Relaxed surfaces of SnCd15Ge8Si8P32 (P-4)

Miller indices refer to the conventional cell with roughly a = 11.5 Å, c = 10.7 Å. A slab's termination, or an adsorbate's site, needn't be the most stable one. Unless it was free, the lattice is the bulk crystal's, which may come from another functional.

A (201) slab (45 Cd, 24 Ge, 96 P, 24 Si and 3 Sn atoms), relaxed in r2SCAN with the first 80 atoms held:
192
Lattice="11.5218 0 0 0 24.1661 0 0 0 28.9554" pbc="T T F"
P 9.745 1.874 11.638
P 4.097 1.979 11.606
P 1.198 8.014 11.588
P 6.978 8.001 11.59
P 4.124 14.063 11.565
P 9.838 14.068 11.591
P 1.204 20.115 11.615
P 6.975 20.117 11.598
Cd 0.024 0.135 12.282
Cd 5.761 0.123 12.266
Cd 2.886 6.187 12.254
Cd 8.635 6.164 12.296
Cd 5.761 12.203 12.271
Cd 11.498 12.223 12.272
Cd 2.878 18.274 12.284
Cd 8.644 18.275 12.283
P 7.157 4.233 13.136
P 4.295 10.263 13.122
P 10.041 10.286 13.142
P 1.412 16.323 13.118
P 7.137 16.353 13.104
P 4.279 22.356 13.117
P 10.049 22.387 13.13
P 1.491 4.255 13.254
Ge 0 8.511 13.542
Ge 5.761 8.486 13.528
Ge 2.928 14.569 13.5
Ge 8.597 14.58 13.503
Ge 5.761 20.594 13.542
Ge 8.594 2.443 13.578
Ge 2.925 2.453 13.586
Ge 0 20.62 13.556
P 1.777 12.632 14.081
P 7.398 0.546 14.21
P 1.684 0.57 14.2
P 4.544 6.597 14.179
P 10.324 6.602 14.191
P 7.425 12.663 14.187
P 4.547 18.705 14.202
P 10.318 18.718 14.191
Si 0.004 4.799 14.845
Si 5.761 4.806 14.817
Si 2.915 10.836 14.798
Si 8.607 10.832 14.805
Si 5.76 16.896 14.804
Si 11.518 16.915 14.784
Si 2.888 22.923 14.805
Si 8.634 22.923 14.805
P 1.48 9.143 15.247
P 7.226 9.115 15.239
P 4.364 15.174 15.241
P 10.031 15.285 15.195
P 4.385 3.084 15.289
P 10.109 3.08 15.257
P 1.473 21.226 15.269
P 7.242 21.199 15.251
Cd 0 1.096 16.073
Cd 5.761 1.096 16.074
Cd 2.878 7.133 16.057
Cd 8.654 7.15 16.077
Sn 0 13.18 16.074
Cd 5.761 13.18 16.074
Cd 2.868 19.231 16.082
Cd 8.644 19.204 16.079
P 4.124 23.399 16.629
P 1.204 5.286 16.679
P 6.975 5.288 16.662
P 9.745 11.21 16.701
P 4.097 11.316 16.67
P 6.978 17.338 16.654
P 1.198 17.35 16.652
P 9.838 23.405 16.655
Cd 2.878 3.445 17.348
Cd 8.644 3.445 17.347
Cd 0.024 9.471 17.346
Cd 5.761 9.459 17.33
Cd 2.886 15.523 17.318
Cd 5.761 21.54 17.335
Cd 11.498 21.56 17.336
Cd 8.635 15.5 17.36
P 9.803 0.738 7.917
Cd 10.986 2.924 7.855
P 1.127 6.695 7.942
P 4.019 12.723 7.93
P 6.897 18.809 7.942
P 3.932 0.76 7.952
Cd 5.553 2.564 8.01
P 7.03 6.593 7.954
Cd 2.772 8.494 7.989
Cd 8.578 8.467 7.967
P 9.798 12.702 7.96
Cd 5.689 14.483 7.98
Cd 11.424 14.502 7.992
P 1.112 18.824 7.956
Cd 2.776 20.597 7.992
Cd 8.583 20.552 7.997
Ge 5.873 23.343 8.148
Ge 0.207 11.137 8.198
Ge 5.96 11.169 8.157
Ge 8.806 17.248 8.194
Ge 0.197 23.342 8.152
Ge 8.898 4.972 8.274
Ge 2.969 5.084 8.264
Ge 2.989 17.273 8.251
P 1.616 3.316 9.238
P 4.731 9.327 9.178
P 1.795 15.42 9.225
P 7.573 15.42 9.209
P 4.671 21.514 9.217
P 10.452 21.527 9.209
P 7.514 3.324 9.267
P 10.431 9.35 9.265
Si 8.576 1.372 9.67
Si 5.783 7.381 9.74
Si 2.871 13.466 9.74
Si 8.621 13.463 9.746
Si 5.745 19.569 9.745
Si 2.805 1.394 9.798
Si 0.016 7.43 9.758
Si 11.489 19.572 9.773
P 4.268 5.79 10.191
P 1.405 11.83 10.217
P 7.141 11.837 10.189
P 4.272 17.928 10.197
P 10.028 17.919 10.2
P 1.36 23.923 10.202
P 7.134 23.923 10.179
P 10.09 5.734 10.289
Cd 2.906 9.902 10.975
Cd 8.614 9.936 11.024
Cd 5.749 15.996 10.951
Cd 11.491 15.99 11
Cd 2.857 22.014 11.008
Cd 8.632 22.015 11.002
Cd 5.721 3.891 11.054
Sn 11.504 3.772 11.166
P 1.485 1.427 17.942
P 4.284 7.529 17.983
P 1.482 13.512 17.965
P 4.287 19.6 17.995
P 7.107 1.572 18.205
P 7.068 13.618 18.204
P 9.938 7.525 18.279
Ge 2.779 11.666 18.534
P 10.043 19.666 18.527
Ge 2.839 23.855 18.499
Ge 5.76 5.896 18.605
Ge 5.721 17.92 18.605
Ge 8.686 24.055 18.617
Ge 8.615 11.912 18.656
Ge 0.04 17.779 18.723
Ge 0.061 5.856 18.759
P 4.612 3.963 19.191
P 7.427 10.049 19.207
P 1.741 9.761 19.344
P 4.603 15.985 19.251
P 1.734 21.905 19.276
P 7.185 22.402 19.323
P 10.587 3.739 19.378
P 10.39 15.795 19.441
Si 0.233 14.001 19.729
Si 0.383 1.871 19.78
Si 3.192 8.007 19.842
Si 3.065 20.036 19.787
Si 5.611 14.06 19.922
Si 8.103 20.479 19.866
Si 5.779 2.188 19.974
Si 8.545 8.236 20.017
P 10.282 12.392 20.275
P 10.243 0.408 20.351
P 3.897 0.735 20.357
P 3.709 12.765 20.375
P 1.543 6.522 20.512
P 1.463 18.556 20.465
P 6.644 6.941 20.579
P 6.531 18.99 20.629
Cd 2.584 16.331 20.736
P 10.13 20.309 20.656
Cd 2.656 4.251 20.774
Cd 11.219 9.956 20.861
Cd 5.107 22.658 20.922
Cd 8.761 2.987 20.969
Cd 5.843 10.905 21.131
Cd 8.669 14.244 21.145
P 4.963 8.29 21.326
P 1.946 13.917 21.275
Sn 0.102 22.481 21.336
P 2.11 1.771 21.375
P 4.728 20.155 21.397
P 6.652 2.25 21.944
P 9.552 8.508 21.93
P 6.396 13.547 21.904
